Relaxed structures: YRuP

In YRuP, every Ru atom was replaced by Cu, Rh or Ir. Each began in the structure of YRuP, and the atoms and the lattice relaxed within its symmetry.

YRuP (P-62m), relaxed in r2SCAN+SOC:
{"group": "P-62m", "cell": {"a": 6.843, "c": 3.768}, "sites": [["P", "1a", 0, 0, 0], ["P", "2d", "1/3", "2/3", 0.5], ["Ru", "3g", 0, 0.2339, 0.5], ["Y", "3f", 0, 0.5921, 0]]}

YCuP (P-62m), unstable to distortion according to a learned potential, relaxed in PBEsol:
{"group": "P-62m", "cell": {"a": 6.666, "c": 3.883}, "sites": [["Cu", "3g", 0, 0.2347, 0.5], ["P", "1a", 0, 0, 0], ["P", "2d", "1/3", "2/3", 0.5], ["Y", "3f", 0, 0.5904, 0]]}

YCuP (P-62m), unstable to distortion according to a learned potential, relaxed in r2SCAN+SOC:
{"group": "P-62m", "cell": {"a": 6.826, "c": 3.859}, "sites": [["Cu", "3g", 0, 0.2279, 0.5], ["P", "1a", 0, 0, 0], ["P", "2d", "1/3", "2/3", 0.5], ["Y", "3f", 0, 0.5929, 0]]}

YRhP (P-62m), relaxed in PBEsol:
{"group": "P-62m", "cell": {"a": 6.614, "c": 3.942}, "sites": [["P", "1a", 0, 0, 0], ["P", "2d", "1/3", "2/3", 0.5], ["Rh", "3g", 0, 0.2409, 0.5], ["Y", "3f", 0, 0.5829, 0]]}

YRhP (P-62m), relaxed in r2SCAN+SOC:
{"group": "P-62m", "cell": {"a": 6.688, "c": 3.973}, "sites": [["P", "1a", 0, 0, 0], ["P", "2d", "1/3", "2/3", 0.5], ["Rh", "3g", 0, 0.2406, 0.5], ["Y", "3f", 0, 0.5846, 0]]}

YIrP (P-62m), relaxed in PBEsol:
{"group": "P-62m", "cell": {"a": 6.509, "c": 4.06}, "sites": [["Ir", "3g", 0, 0.2427, 0.5], ["P", "1a", 0, 0, 0], ["P", "2d", "1/3", "2/3", 0.5], ["Y", "3f", 0, 0.5805, 0]]}

YIrP (P-62m), relaxed in r2SCAN+SOC:
{"group": "P-62m", "cell": {"a": 6.565, "c": 4.091}, "sites": [["Ir", "3g", 0, 0.2423, 0.5], ["P", "1a", 0, 0, 0], ["P", "2d", "1/3", "2/3", 0.5], ["Y", "3f", 0, 0.5817, 0]]}

YCuP (P-62m), held on the lattice of YRuP, relaxed in r2SCAN:
{"group": "P-62m", "cell": {"a": 6.844, "c": 3.767}, "sites": [["Cu", "3g", 0, 0.2278, 0.5], ["P", "1a", 0, 0, 0], ["P", "2d", "1/3", "2/3", 0.5], ["Y", "3f", 0, 0.5935, 0]]}

YCuP (P-62m), held on the lattice of YRuP, relaxed in PBEsol:
{"group": "P-62m", "cell": {"a": 6.764, "c": 3.743}, "sites": [["Cu", "3g", 0, 0.2322, 0.5], ["P", "1a", 0, 0, 0], ["P", "2d", "1/3", "2/3", 0.5], ["Y", "3f", 0, 0.592, 0]]}

YCuP (P-62m), held on the lattice of YRuP, relaxed in r2SCAN+SOC:
{"group": "P-62m", "cell": {"a": 6.843, "c": 3.768}, "sites": [["Cu", "3g", 0, 0.2277, 0.5], ["P", "1a", 0, 0, 0], ["P", "2d", "1/3", "2/3", 0.5], ["Y", "3f", 0, 0.5934, 0]]}
